Relaxed structures from a DFT study of these cases:
- the reaction Hf(NMe2)4 → C8H23HfN4* + H* (by C-H scission; Hf(NMe2)4 = tetrakis(dimethylamido)hafnium) at a full inhibitor layer of acetylacetone (enol) (bound by Hacac → C5H7O2* + ½ H2; 3.3 per nm²), less one molecule per cell, on bare Mo(110)
- tetrakis(dimethylamido)hafnium adsorbed on a full inhibitor layer of acetylacetone (enol) (bound by Hacac → C5H7O2* + ½ H2; 3.3 per nm²), less one molecule per cell, on bare Mo(110)
- the reaction [C5H7O2]* + Hf(NMe2)4 → NMe2* + [C5H7O2]Hf(NMe2)3* (Hf(NMe2)4 = tetrakis(dimethylamido)hafnium) at a full inhibitor layer of acetylacetone (enol) (bound by Hacac → C5H7O2* + ½ H2; 3.3 per nm²), less one molecule per cell, on bare Mo(110)
- the reaction Hf(NMe2)4 → C8H23HfN4* + H* (by C-H scission; Hf(NMe2)4 = tetrakis(dimethylamido)hafnium) at a full inhibitor layer of acetylacetone (enol) (bound by Hacac → C5H7O2* + ½ H2; 3.3 per nm²) on bare Mo(110)
- the reaction Hf(NMe2)4 → Hf(NMe2)3* + NMe2* (Hf(NMe2)4 = tetrakis(dimethylamido)hafnium) at a full inhibitor layer of acetylacetone (enol) (bound by Hacac → C5H7O2* + ½ H2; 3.3 per nm²), less one molecule per cell, on bare Mo(110)
- the reaction Hf(NMe2)4 → Hf(NMe2)3* + NMe2* (Hf(NMe2)4 = tetrakis(dimethylamido)hafnium) at a full inhibitor layer of acetylacetone (enol) (bound by Hacac → C5H7O2* + ½ H2; 3.3 per nm²) on bare Mo(110)
- tetrakis(dimethylamido)hafnium adsorbed on a full inhibitor layer of acetylacetone (enol) (bound by Hacac → C5H7O2* + ½ H2; 3.3 per nm²) on bare Mo(110)
- the reaction [C5H7O2]* + Hf(NMe2)4 → NMe2* + [C5H7O2]Hf(NMe2)3* (Hf(NMe2)4 = tetrakis(dimethylamido)hafnium) at a full inhibitor layer of acetylacetone (enol) (bound by Hacac → C5H7O2* + ½ H2; 3.3 per nm²) on bare Mo(110)

They can include metastable forms and reference structures, such as a clean host or a free molecule. Learned potentials proposed many of the starting structures, and made any amorphous part.

A slab (C33H59HfMo88N4O10), relaxed in r2SCAN+rVV10 with the first 44 atoms held:
195
Lattice="12.9631 0 0 -6.1003 11.8623 0 0 0 30" pbc="T T F"
Mo 6.482 0 6
Mo 9.15 0.539 6
Mo 11.819 1.078 6
Mo 1.525 1.618 6
Mo 4.194 2.157 6
Mo 6.863 2.696 6
Mo 9.532 3.235 6
Mo -0.762 3.774 6
Mo 1.906 4.314 6
Mo 4.575 4.853 6
Mo 7.244 5.392 6
Mo -3.05 5.931 6
Mo -0.381 6.47 6
Mo 2.288 7.01 6
Mo 4.957 7.549 6
Mo 7.625 8.088 6
Mo -2.669 8.627 6
Mo 0 9.166 6
Mo 2.669 9.706 6
Mo 5.338 10.245 6
Mo -4.957 10.784 6
Mo -2.288 11.323 6
Mo 0 0 8.223
Mo 2.669 0.539 8.223
Mo 5.338 1.078 8.223
Mo 8.007 1.618 8.223
Mo 10.676 2.157 8.223
Mo 0.381 2.696 8.223
Mo 3.05 3.235 8.223
Mo 5.719 3.774 8.223
Mo 8.388 4.314 8.223
Mo -1.906 4.853 8.223
Mo 0.763 5.392 8.223
Mo 3.431 5.931 8.223
Mo 6.1 6.47 8.223
Mo 8.769 7.01 8.223
Mo -1.525 7.549 8.223
Mo 1.144 8.088 8.223
Mo 3.813 8.627 8.223
Mo 6.482 9.166 8.223
Mo -3.813 9.706 8.223
Mo -1.144 10.245 8.223
Mo 1.525 10.784 8.223
Mo 4.194 11.323 8.223
Mo 9.15 0.52 10.411
Mo 11.809 1.067 10.421
Mo 6.868 2.675 10.414
Mo 9.524 3.273 10.443
Mo -0.749 3.77 10.435
Mo 1.896 4.332 10.379
Mo 7.256 5.387 10.446
Mo 7.652 8.072 10.39
Mo -2.693 8.653 10.405
Mo 1.545 1.601 10.463
Mo 4.209 2.144 10.501
Mo 4.585 4.852 10.51
Mo -3.031 5.948 10.476
Mo -0.377 6.492 10.488
Mo 2.287 7.026 10.514
Mo 4.962 7.542 10.456
Mo -0.013 9.175 10.494
Mo 2.667 9.694 10.521
Mo 5.355 10.231 10.458
Mo -4.958 10.796 10.507
Mo -2.294 11.319 10.451
Mo 0.389 11.853 10.465
Mo 12.894 0.101 12.61
Mo 5.253 1.102 12.612
Mo 8.045 1.63 12.628
Mo 10.687 2.132 12.558
Mo 0.393 2.79 12.567
Mo 2.901 3.242 12.639
Mo 8.377 4.294 12.617
Mo 3.524 5.831 12.62
Mo 6.17 6.533 12.649
Mo 8.824 6.938 12.616
Mo -1.595 7.682 12.633
Mo 6.477 9.047 12.588
Mo -1.16 10.282 12.64
Mo 1.503 10.851 12.608
Mo 5.908 3.754 12.736
Mo 0.773 5.447 12.656
Mo 3.815 8.669 12.675
Mo -3.83 9.767 12.656
Mo 4.179 11.31 12.666
Mo 2.587 0.567 12.771
Mo -1.685 4.85 12.763
Mo 1.121 8.066 12.766
O -1.371 3.179 14.145
O 9.676 5.449 14.083
O 8.77 0.048 14.153
O 5.196 2.426 14.249
O 4.877 6.373 14.246
O 0.391 9.907 14.211
O 5.653 11.231 14.204
O 1.25 0.309 14.341
O 0.806 6.534 14.354
O 2.643 8.419 14.433
C 7.572 9.771 14.422
C 9.31 2.398 14.546
C 3.778 4.302 14.495
C 5.129 4.988 14.512
C 3.884 2.836 14.594
C -0.473 5.927 14.608
C -2.927 6.734 14.596
C 6.069 9.952 14.552
C 8.368 1.285 14.714
C 10.752 2.174 14.684
C -1.489 7.01 14.69
C -4.455 10.893 14.714
H 8.894 3.337 14.94
H 7.853 8.913 15.024
H 3.04 4.732 15.184
H -1.254 7.757 15.454
C 0.359 9.821 15.53
H 8.13 7.04 15.601
H 6.571 0.644 15.686
H -0.592 1.221 15.712
H 0.361 4.255 15.734
C 2.368 8.384 15.706
H -1.102 11.344 15.67
H 3.624 1.118 15.795
C 3.401 2.179 15.849
C 5.895 4.843 15.811
H 6.836 5.395 15.775
C 9.203 7.064 15.807
C 7.494 1.168 15.913
C 11.33 1.499 15.882
C -0.342 5.082 15.862
C 5.478 9.513 15.857
H -1.717 9.733 15.885
H 4.4 9.683 15.86
H 2.324 2.295 15.979
H 6.119 3.795 16.003
H 5.674 8.457 16.027
H 10.763 0.603 16.129
H -1.31 4.67 16.149
H 4.037 7.12 16.117
C -0.869 10.38 16.135
H -3.491 8.044 16.198
C 1.303 9.114 16.243
C -4.025 10.882 16.166
H 7.237 2.161 16.278
H -3.165 11.501 16.386
H -3.821 9.873 16.515
H 9.418 6.326 16.594
C 3.114 7.438 16.588
H 8.023 0.633 16.714
H 11.281 2.188 16.735
H 3.92 2.595 16.723
H 5.295 5.225 16.65
H 0.014 5.733 16.672
H 2.492 6.547 16.74
H 5.911 10.092 16.683
H -4.867 11.272 16.755
H 9.49 3.708 17.078
H -0.801 10.485 17.217
H 1.147 9.035 17.312
H 3.314 7.877 17.568
H 6.168 7.165 17.676
H -1.428 8.188 17.74
H 7.956 4.167 17.835
C 8.946 3.749 18.034
H 7.615 8.124 18.019
H 8.819 2.709 18.373
H -1.343 3.966 18.503
H -1.11 6.652 18.543
C 6.752 7.634 18.48
C -1.382 7.695 18.722
H -3.104 9.763 18.843
H 6.119 8.42 18.923
N 9.641 4.549 19.014
H -0.561 8.167 19.286
C -2.029 3.995 19.364
H 5.405 5.499 19.359
N -2.636 7.779 19.431
N 7.171 6.659 19.461
C -3.004 9.143 19.748
H 10.846 2.968 19.751
Hf 9.098 6.252 19.971
H -1.547 4.595 20.146
C 6.035 6.022 20.095
H -3.97 9.176 20.267
H -2.263 9.63 20.399
H 5.394 6.751 20.614
H 6.364 5.287 20.835
H 8.614 3.883 21.782
N 9.225 5.884 21.977
H -3.064 7.795 22.526
C 8.891 4.602 22.56
C -3.319 6.835 22.983
H 9.739 4.174 23.117
H 8.047 4.677 23.263
H -2.431 6.485 23.531
H 8.855 7.017 23.728

A slab (C33H59HfMo88N4O10), relaxed in r2SCAN+rVV10 with the first 44 atoms held:
195
Lattice="12.9631 0 0 -6.1003 11.8623 0 0 0 30" pbc="T T F"
Mo 6.482 0 6
Mo 9.15 0.539 6
Mo 11.819 1.078 6
Mo 1.525 1.618 6
Mo 4.194 2.157 6
Mo 6.863 2.696 6
Mo 9.532 3.235 6
Mo -0.762 3.774 6
Mo 1.906 4.314 6
Mo 4.575 4.853 6
Mo 7.244 5.392 6
Mo -3.05 5.931 6
Mo -0.381 6.47 6
Mo 2.288 7.01 6
Mo 4.957 7.549 6
Mo 7.625 8.088 6
Mo -2.669 8.627 6
Mo 0 9.166 6
Mo 2.669 9.706 6
Mo 5.338 10.245 6
Mo -4.957 10.784 6
Mo -2.288 11.323 6
Mo 0 0 8.223
Mo 2.669 0.539 8.223
Mo 5.338 1.078 8.223
Mo 8.007 1.618 8.223
Mo 10.676 2.157 8.223
Mo 0.381 2.696 8.223
Mo 3.05 3.235 8.223
Mo 5.719 3.774 8.223
Mo 8.388 4.314 8.223
Mo -1.906 4.853 8.223
Mo 0.763 5.392 8.223
Mo 3.431 5.931 8.223
Mo 6.1 6.47 8.223
Mo 8.769 7.01 8.223
Mo -1.525 7.549 8.223
Mo 1.144 8.088 8.223
Mo 3.813 8.627 8.223
Mo 6.482 9.166 8.223
Mo -3.813 9.706 8.223
Mo -1.144 10.245 8.223
Mo 1.525 10.784 8.223
Mo 4.194 11.323 8.223
Mo 9.149 0.52 10.411
Mo 11.809 1.067 10.421
Mo 6.867 2.675 10.414
Mo 9.523 3.273 10.443
Mo -0.75 3.77 10.435
Mo 1.895 4.332 10.379
Mo 7.255 5.387 10.448
Mo 7.653 8.073 10.388
Mo -2.692 8.653 10.406
Mo 1.545 1.6 10.463
Mo 4.209 2.144 10.501
Mo 4.585 4.852 10.512
Mo -3.031 5.948 10.476
Mo -0.377 6.491 10.487
Mo 2.286 7.026 10.514
Mo 4.961 7.541 10.456
Mo -0.012 9.174 10.494
Mo 2.667 9.694 10.521
Mo 5.355 10.232 10.459
Mo -4.958 10.796 10.508
Mo -2.294 11.319 10.45
Mo 0.388 11.852 10.465
Mo 12.894 0.101 12.611
Mo 5.253 1.099 12.611
Mo 8.044 1.629 12.628
Mo 10.686 2.132 12.558
Mo 0.392 2.789 12.567
Mo 2.9 3.242 12.639
Mo 8.375 4.293 12.618
Mo 3.524 5.829 12.622
Mo 6.17 6.54 12.648
Mo 8.827 6.937 12.617
Mo -1.593 7.682 12.631
Mo 6.478 9.043 12.59
Mo -1.159 10.284 12.641
Mo 1.503 10.851 12.609
Mo 5.908 3.751 12.741
Mo 0.774 5.447 12.657
Mo 3.813 8.668 12.674
Mo -3.829 9.767 12.656
Mo 4.18 11.311 12.666
Mo 2.587 0.569 12.771
Mo -1.686 4.85 12.763
Mo 1.121 8.066 12.765
O -1.372 3.178 14.146
O 9.675 5.45 14.083
O 8.77 0.047 14.153
O 4.878 6.364 14.245
O 0.39 9.909 14.213
O 5.653 11.228 14.204
O 1.251 0.305 14.342
O 5.196 2.418 14.25
O 0.804 6.535 14.354
O 2.642 8.419 14.432
C 7.573 9.767 14.422
C 9.309 2.398 14.546
C 3.774 4.295 14.498
C 5.126 4.978 14.514
C 3.883 2.829 14.593
C -0.476 5.929 14.607
C -2.929 6.735 14.598
C 6.069 9.948 14.551
C 8.368 1.284 14.715
C 10.752 2.173 14.684
C -1.491 7.012 14.69
C -4.455 10.889 14.717
H 8.894 3.337 14.94
H 7.853 8.909 15.024
H 3.035 4.724 15.187
H -1.255 7.76 15.453
C 0.358 9.82 15.532
H 8.13 7.034 15.608
H 6.57 0.645 15.687
H -0.593 1.22 15.712
H 0.357 4.257 15.736
C 2.367 8.383 15.705
H -1.101 11.344 15.679
H 3.612 1.105 15.784
C 3.396 2.167 15.844
C 5.892 4.835 15.814
H 6.838 5.377 15.772
C 9.203 7.062 15.811
C 7.494 1.168 15.914
C 11.329 1.498 15.882
C -0.345 5.085 15.862
C 5.479 9.51 15.857
H -1.718 9.732 15.89
H 4.401 9.679 15.861
H 2.321 2.289 15.975
H 6.105 3.787 16.013
H 5.677 8.454 16.029
H 10.761 0.601 16.128
H -1.315 4.673 16.15
H 4.035 7.115 16.11
C -0.869 10.378 16.14
H -3.493 8.043 16.2
C 1.304 9.113 16.244
C -4.029 10.878 16.17
H 7.238 2.161 16.279
H -3.166 11.491 16.392
H -3.832 9.868 16.52
H 5.296 5.229 16.65
H 9.424 6.326 16.598
C 3.115 7.436 16.585
H 8.022 0.631 16.714
H 11.278 2.186 16.736
H 3.919 2.574 16.72
H 0.009 5.736 16.672
H 2.491 6.547 16.741
H 5.912 10.091 16.682
H -4.87 11.273 16.755
H 9.495 3.728 17.073
H -0.799 10.479 17.222
H 1.148 9.032 17.313
H 3.32 7.875 17.564
H 6.172 7.161 17.683
H -1.418 8.173 17.743
H 7.961 4.2 17.823
C 8.945 3.771 18.026
H 7.622 8.116 18.022
H 8.804 2.73 18.358
H -1.346 3.953 18.509
C 6.757 7.633 18.485
H -1.094 6.649 18.568
C -1.372 7.693 18.731
H -3.106 9.757 18.833
H 6.125 8.424 18.922
N 9.644 4.557 19.014
H -0.556 8.178 19.292
C -2.035 3.982 19.366
H 5.399 5.51 19.379
N -2.628 7.779 19.437
N 7.17 6.662 19.474
H 10.823 2.952 19.741
C -3.003 9.144 19.742
Hf 9.1 6.258 19.977
C 6.031 6.037 20.111
H -1.551 4.568 20.158
H -3.968 9.176 20.262
H -2.263 9.639 20.389
H 5.392 6.773 20.623
H 6.354 5.307 20.859
H 8.476 3.949 21.77
N 9.253 5.89 21.98
H -2.861 7.726 22.538
C 8.829 4.629 22.551
C -3.185 6.784 22.988
H 9.653 4.123 23.078
H 8.011 4.759 23.276
H -2.318 6.349 23.508
H 9.026 7.02 23.757

A slab (C25H35Mo88O10), relaxed in r2SCAN+rVV10 with the first 44 atoms held:
158
Lattice="12.9631 0 0 -6.1003 11.8623 0 0 0 25" pbc="T T F"
Mo 6.482 0 6
Mo 9.15 0.539 6
Mo 11.819 1.078 6
Mo 1.525 1.618 6
Mo 4.194 2.157 6
Mo 6.863 2.696 6
Mo 9.532 3.235 6
Mo -0.762 3.774 6
Mo 1.906 4.314 6
Mo 4.575 4.853 6
Mo 7.244 5.392 6
Mo -3.05 5.931 6
Mo -0.381 6.47 6
Mo 2.288 7.01 6
Mo 4.957 7.549 6
Mo 7.625 8.088 6
Mo -2.669 8.627 6
Mo 0 9.166 6
Mo 2.669 9.706 6
Mo 5.338 10.245 6
Mo -4.957 10.784 6
Mo -2.288 11.323 6
Mo 0 0 8.223
Mo 2.669 0.539 8.223
Mo 5.338 1.078 8.223
Mo 8.007 1.618 8.223
Mo 10.676 2.157 8.223
Mo 0.381 2.696 8.223
Mo 3.05 3.235 8.223
Mo 5.719 3.774 8.223
Mo 8.388 4.314 8.223
Mo -1.906 4.853 8.223
Mo 0.763 5.392 8.223
Mo 3.431 5.931 8.223
Mo 6.1 6.47 8.223
Mo 8.769 7.01 8.223
Mo -1.525 7.549 8.223
Mo 1.144 8.088 8.223
Mo 3.813 8.627 8.223
Mo 6.482 9.166 8.223
Mo -3.813 9.706 8.223
Mo -1.144 10.245 8.223
Mo 1.525 10.784 8.223
Mo 4.194 11.323 8.223
Mo 9.147 0.518 10.415
Mo 11.808 1.067 10.423
Mo 6.868 2.676 10.414
Mo 9.523 3.274 10.442
Mo -0.751 3.769 10.435
Mo 1.895 4.33 10.377
Mo 7.256 5.389 10.445
Mo 7.654 8.074 10.388
Mo -2.689 8.657 10.408
Mo 1.542 1.6 10.465
Mo 4.207 2.144 10.5
Mo 4.585 4.853 10.508
Mo -3.03 5.95 10.476
Mo -0.38 6.49 10.485
Mo 2.283 7.029 10.513
Mo 4.962 7.543 10.455
Mo -0.009 9.176 10.495
Mo 2.672 9.696 10.519
Mo 5.357 10.232 10.457
Mo -4.956 10.797 10.507
Mo -2.292 11.319 10.45
Mo 0.39 11.85 10.47
Mo 12.882 0.094 12.611
Mo 5.251 1.107 12.604
Mo 8.047 1.634 12.627
Mo 10.687 2.135 12.561
Mo 0.395 2.789 12.569
Mo 2.904 3.242 12.64
Mo 8.376 4.3 12.614
Mo 3.523 5.826 12.619
Mo 6.169 6.539 12.645
Mo 8.83 6.94 12.611
Mo -1.586 7.693 12.634
Mo 6.481 9.049 12.589
Mo 1.493 10.842 12.63
Mo 5.908 3.762 12.733
Mo 0.771 5.432 12.652
Mo 1.141 8.053 12.736
Mo 3.818 8.665 12.667
Mo -3.828 9.773 12.655
Mo -1.154 10.288 12.653
Mo 4.179 11.314 12.667
Mo 2.584 0.564 12.778
Mo -1.687 4.847 12.765
O 8.773 0.049 14.148
O 9.679 5.461 14.082
O 5.213 2.43 14.241
O -1.387 3.18 14.156
O 4.868 6.376 14.239
O 5.646 11.212 14.213
O 1.227 0.328 14.338
O 0.815 6.532 14.34
O 0.313 10.099 14.306
O 2.575 8.492 14.409
C 7.585 9.782 14.416
C 3.781 4.296 14.503
C 5.127 4.993 14.515
C 9.293 2.397 14.562
C 3.9 2.831 14.589
C -0.469 5.933 14.603
C -2.918 6.752 14.582
C 6.076 9.936 14.557
C 8.358 1.277 14.715
C 10.737 2.171 14.687
C -1.479 7.022 14.69
C -4.474 10.922 14.732
H 8.881 3.33 14.974
H 7.881 8.928 15.014
H 3.038 4.719 15.191
H -1.248 7.761 15.463
H 6.535 0.622 15.618
H 8.136 7.073 15.574
C 0.262 9.826 15.585
H -1.835 9.886 15.642
H 3.651 1.081 15.73
H -0.608 1.241 15.735
H 0.386 4.281 15.74
C 2.31 8.416 15.684
C 3.422 2.139 15.826
C 5.896 4.867 15.815
H 6.852 5.39 15.754
C 9.208 7.101 15.785
C 7.452 1.14 15.888
C 11.308 1.502 15.891
C -0.335 5.094 15.861
C 5.51 9.495 15.874
H 4.427 9.623 15.881
H 2.347 2.247 15.966
H 6.093 3.821 16.039
H 4.012 7.179 16.043
H 10.752 0.596 16.128
H -1.296 4.659 16.138
H 5.749 8.45 16.07
H -3.486 8.087 16.156
C 1.235 9.098 16.248
C -4.093 10.93 16.199
H 7.184 2.126 16.265
C -0.996 10.239 16.251
H -1.078 11.33 16.27
H -3.25 11.562 16.443
C 3.09 7.468 16.534
H 5.312 5.295 16.642
H 9.418 6.373 16.579
H -3.894 9.929 16.572
H 7.955 0.585 16.691
H 11.234 2.189 16.745
H 3.947 2.526 16.71
H -0.002 5.751 16.676
H 2.485 6.563 16.667
H 5.922 10.111 16.684
H -4.96 11.322 16.746
H 1.068 8.934 17.306
H -1.084 9.855 17.266
H 3.291 7.886 17.522

A slab (C33H59HfMo88N4O10), relaxed in r2SCAN+rVV10 with the first 44 atoms held:
195
Lattice="12.9631 0 0 -6.1003 11.8623 0 0 0 30" pbc="T T F"
Mo 6.482 0 6
Mo 9.15 0.539 6
Mo 11.819 1.078 6
Mo 1.525 1.618 6
Mo 4.194 2.157 6
Mo 6.863 2.696 6
Mo 9.532 3.235 6
Mo -0.762 3.774 6
Mo 1.906 4.314 6
Mo 4.575 4.853 6
Mo 7.244 5.392 6
Mo -3.05 5.931 6
Mo -0.381 6.47 6
Mo 2.288 7.01 6
Mo 4.957 7.549 6
Mo 7.625 8.088 6
Mo -2.669 8.627 6
Mo 0 9.166 6
Mo 2.669 9.706 6
Mo 5.338 10.245 6
Mo -4.957 10.784 6
Mo -2.288 11.323 6
Mo 0 0 8.223
Mo 2.669 0.539 8.223
Mo 5.338 1.078 8.223
Mo 8.007 1.618 8.223
Mo 10.676 2.157 8.223
Mo 0.381 2.696 8.223
Mo 3.05 3.235 8.223
Mo 5.719 3.774 8.223
Mo 8.388 4.314 8.223
Mo -1.906 4.853 8.223
Mo 0.763 5.392 8.223
Mo 3.431 5.931 8.223
Mo 6.1 6.47 8.223
Mo 8.769 7.01 8.223
Mo -1.525 7.549 8.223
Mo 1.144 8.088 8.223
Mo 3.813 8.627 8.223
Mo 6.482 9.166 8.223
Mo -3.813 9.706 8.223
Mo -1.144 10.245 8.223
Mo 1.525 10.784 8.223
Mo 4.194 11.323 8.223
Mo 9.147 0.519 10.416
Mo 11.806 1.068 10.419
Mo 6.868 2.677 10.41
Mo 9.524 3.274 10.444
Mo -0.755 3.764 10.434
Mo 1.899 4.331 10.385
Mo 7.259 5.388 10.445
Mo 7.656 8.075 10.388
Mo -2.692 8.658 10.408
Mo 1.539 1.598 10.465
Mo 4.219 2.15 10.485
Mo 4.584 4.858 10.506
Mo -3.026 5.95 10.47
Mo -0.382 6.492 10.475
Mo 2.283 7.031 10.52
Mo 4.962 7.543 10.454
Mo -0.009 9.178 10.499
Mo 2.671 9.696 10.526
Mo 5.356 10.234 10.459
Mo -4.963 10.793 10.5
Mo -2.297 11.317 10.452
Mo 0.389 11.851 10.474
Mo 12.899 0.096 12.627
Mo 5.245 1.126 12.593
Mo 8.042 1.635 12.623
Mo 10.693 2.14 12.563
Mo 0.376 2.752 12.575
Mo 8.377 4.295 12.61
Mo 3.547 5.849 12.613
Mo 6.178 6.54 12.644
Mo 8.83 6.942 12.616
Mo -1.572 7.692 12.624
Mo 6.479 9.048 12.585
Mo 1.496 10.847 12.637
Mo 2.595 0.584 12.717
Mo 2.944 3.246 12.658
Mo 5.9 3.766 12.731
Mo 0.749 5.454 12.653
Mo 3.83 8.675 12.677
Mo -3.829 9.763 12.672
Mo -1.155 10.285 12.661
Mo 4.187 11.324 12.671
Mo -1.709 4.857 12.761
Mo 1.154 8.035 12.757
H 1.405 3.818 13.726
O 9.675 5.475 14.092
O 8.774 0.046 14.155
O -1.414 3.193 14.168
O 5.652 11.234 14.229
O 1.285 0.274 14.318
O 5.282 2.412 14.268
O 4.893 6.372 14.254
O 0.289 10.142 14.315
O 0.816 6.536 14.372
O 2.558 8.526 14.412
C 7.557 9.753 14.428
C 3.852 4.273 14.524
C 5.177 4.993 14.527
C 9.27 2.401 14.561
C 3.97 2.813 14.599
C -0.474 5.956 14.613
C -2.92 6.77 14.582
C 6.048 9.941 14.553
C 8.342 1.274 14.712
C 10.714 2.182 14.691
C -1.48 7.046 14.688
C -4.47 10.86 14.75
H 8.854 3.332 14.976
H 7.826 8.888 15.023
H 3.091 4.706 15.188
H -1.253 7.785 15.461
H -1.874 9.979 15.544
H 6.538 0.595 15.647
H 3.667 1.008 15.629
H 8.145 7.072 15.601
C 0.225 9.837 15.584
C 2.289 8.449 15.688
H -0.628 1.273 15.756
C 3.46 2.065 15.784
H 0.336 4.287 15.758
C 5.948 4.879 15.824
H 6.911 5.391 15.76
C 9.219 7.119 15.794
C 7.451 1.131 15.898
C 11.28 1.516 15.9
H 2.385 2.185 15.93
C -0.373 5.11 15.871
C 5.469 9.5 15.866
H 4.389 9.651 15.876
H 3.969 7.173 16.025
H 10.738 0.599 16.125
H 6.132 3.831 16.055
H -1.346 4.691 16.133
H -3.484 8.114 16.148
H 5.686 8.448 16.051
C 1.203 9.112 16.25
C -1.056 10.202 16.24
C -4.136 10.901 16.227
H 7.172 2.118 16.264
H -1.103 11.279 16.439
C 3.062 7.486 16.531
H -3.294 11.537 16.479
H 5.367 5.323 16.647
H 9.453 6.401 16.593
H -3.958 9.907 16.632
H 7.974 0.593 16.702
H 3.983 2.385 16.701
H -0.042 5.765 16.69
H 2.436 6.597 16.67
H 5.896 10.1 16.682
H -5.015 11.319 16.739
H 11.181 2.198 16.757
H 2.458 4.287 17.223
H -1.212 9.663 17.174
H 1.024 8.927 17.303
H 3.292 7.9 17.515
H 0.454 2.797 17.745
H 5.749 2.497 18.343
C 2.441 4.278 18.317
C 1.151 2.306 18.416
H 6.298 4.16 18.551
H 1.616 4.919 18.649
H 0.955 1.288 18.729
H 3.383 4.695 18.678
N 2.262 2.914 18.815
H -2.817 10.533 18.788
H -0.284 11.012 18.807
C 6.185 3.2 19.07
H 7.189 2.824 19.314
C -2.836 11.054 19.753
C -0.466 11.506 19.77
N 4.3 0.203 19.851
H 6.385 0.427 19.89
H -3.832 11.504 19.858
Hf 3.735 2.113 20.156
N 5.344 3.314 20.25
H -2.738 10.3 20.547
H -0.302 10.76 20.561
H 5.948 5.263 20.792
C 5.86 4.253 21.218
H 2.388 4.193 21.52
H 6.86 3.961 21.568
N 2.805 2.171 21.943
H 5.201 4.303 22.086
C 2.2 3.441 22.296
H 1.109 3.358 22.407
H 3.044 0.215 22.642
C 2.582 1.156 22.946
H 1.509 0.975 23.107
H 2.605 3.837 23.239
H 3.012 1.446 23.915

A slab (C25H35Mo88O10), relaxed in r2SCAN+rVV10 with the first 44 atoms held:
158
Lattice="12.9631 0 0 -6.1003 11.8623 0 0 0 25" pbc="T T F"
Mo 6.482 0 6
Mo 9.15 0.539 6
Mo 11.819 1.078 6
Mo 1.525 1.618 6
Mo 4.194 2.157 6
Mo 6.863 2.696 6
Mo 9.532 3.235 6
Mo -0.762 3.774 6
Mo 1.906 4.314 6
Mo 4.575 4.853 6
Mo 7.244 5.392 6
Mo -3.05 5.931 6
Mo -0.381 6.47 6
Mo 2.288 7.01 6
Mo 4.957 7.549 6
Mo 7.625 8.088 6
Mo -2.669 8.627 6
Mo 0 9.166 6
Mo 2.669 9.706 6
Mo 5.338 10.245 6
Mo -4.957 10.784 6
Mo -2.288 11.323 6
Mo 0 0 8.223
Mo 2.669 0.539 8.223
Mo 5.338 1.078 8.223
Mo 8.007 1.618 8.223
Mo 10.676 2.157 8.223
Mo 0.381 2.696 8.223
Mo 3.05 3.235 8.223
Mo 5.719 3.774 8.223
Mo 8.388 4.314 8.223
Mo -1.906 4.853 8.223
Mo 0.763 5.392 8.223
Mo 3.431 5.931 8.223
Mo 6.1 6.47 8.223
Mo 8.769 7.01 8.223
Mo -1.525 7.549 8.223
Mo 1.144 8.088 8.223
Mo 3.813 8.627 8.223
Mo 6.482 9.166 8.223
Mo -3.813 9.706 8.223
Mo -1.144 10.245 8.223
Mo 1.525 10.784 8.223
Mo 4.194 11.323 8.223
Mo 9.147 0.518 10.415
Mo 11.807 1.067 10.423
Mo 6.868 2.675 10.413
Mo 9.524 3.274 10.442
Mo -0.751 3.769 10.435
Mo 1.895 4.331 10.377
Mo 7.256 5.388 10.445
Mo 7.654 8.075 10.388
Mo -2.69 8.657 10.407
Mo 1.543 1.6 10.465
Mo 4.208 2.144 10.501
Mo 4.585 4.853 10.508
Mo -3.03 5.95 10.475
Mo -0.38 6.49 10.485
Mo 2.283 7.029 10.514
Mo 4.962 7.542 10.455
Mo -0.01 9.176 10.494
Mo 2.671 9.696 10.519
Mo 5.356 10.232 10.457
Mo -4.956 10.798 10.507
Mo -2.292 11.319 10.451
Mo 0.39 11.85 10.47
Mo 12.884 0.096 12.611
Mo 5.252 1.105 12.607
Mo 8.048 1.634 12.628
Mo 10.687 2.134 12.561
Mo 0.395 2.79 12.569
Mo 2.904 3.243 12.639
Mo 8.377 4.299 12.613
Mo 3.524 5.827 12.62
Mo 6.171 6.541 12.644
Mo 8.825 6.94 12.611
Mo -1.588 7.692 12.632
Mo 6.48 9.05 12.589
Mo 1.496 10.842 12.628
Mo 5.908 3.759 12.734
Mo 0.772 5.434 12.653
Mo 1.138 8.055 12.739
Mo 3.818 8.666 12.669
Mo -3.827 9.772 12.655
Mo -1.154 10.284 12.651
Mo 4.179 11.313 12.668
Mo 2.585 0.567 12.775
Mo -1.687 4.847 12.764
O 8.772 0.049 14.149
O 9.678 5.46 14.08
O 5.213 2.43 14.244
O -1.386 3.18 14.154
O 4.876 6.372 14.239
O 5.648 11.215 14.213
O 1.232 0.325 14.337
O 0.814 6.532 14.341
O 0.323 10.08 14.299
O 2.583 8.482 14.411
C 7.585 9.781 14.416
C 3.781 4.298 14.5
C 5.131 4.988 14.513
C 9.295 2.396 14.565
C 3.9 2.832 14.589
C -0.47 5.933 14.603
C -2.919 6.751 14.582
C 6.078 9.938 14.558
C 8.359 1.277 14.717
C 10.739 2.169 14.687
C -1.48 7.021 14.689
C -4.469 10.918 14.729
H 8.883 3.328 14.978
H 7.88 8.927 15.015
H 3.041 4.722 15.189
H -1.249 7.76 15.462
H 6.538 0.62 15.619
H 8.135 7.068 15.576
C 0.273 9.82 15.581
H -1.824 9.874 15.637
H 3.663 1.09 15.747
H -0.604 1.242 15.734
H 0.386 4.282 15.741
C 2.32 8.412 15.686
C 3.422 2.147 15.829
C 5.899 4.86 15.813
H 6.859 5.374 15.752
C 9.207 7.096 15.786
C 7.454 1.139 15.89
C 11.312 1.502 15.891
C -0.336 5.094 15.861
C 5.511 9.499 15.875
H 4.428 9.629 15.882
H 2.344 2.244 15.962
H 6.087 3.812 16.04
H 4.02 7.173 16.048
H 10.757 0.595 16.128
H -1.296 4.658 16.138
H 5.748 8.454 16.072
H -3.488 8.082 16.161
C 1.245 9.095 16.25
C -0.986 10.238 16.242
C -4.08 10.926 16.193
H -1.071 11.329 16.246
H 7.183 2.124 16.266
H -3.235 11.557 16.43
C 3.098 7.464 16.538
H 5.318 5.294 16.639
H 9.418 6.366 16.578
H -3.88 9.924 16.565
H 7.957 0.585 16.693
H 11.238 2.19 16.744
H 3.936 2.549 16.712
H -0.004 5.752 16.676
H 2.493 6.559 16.674
H 5.924 10.114 16.685
H -4.943 11.319 16.745
H 1.08 8.937 17.308
H -1.072 9.868 17.263
H 3.3 7.883 17.525
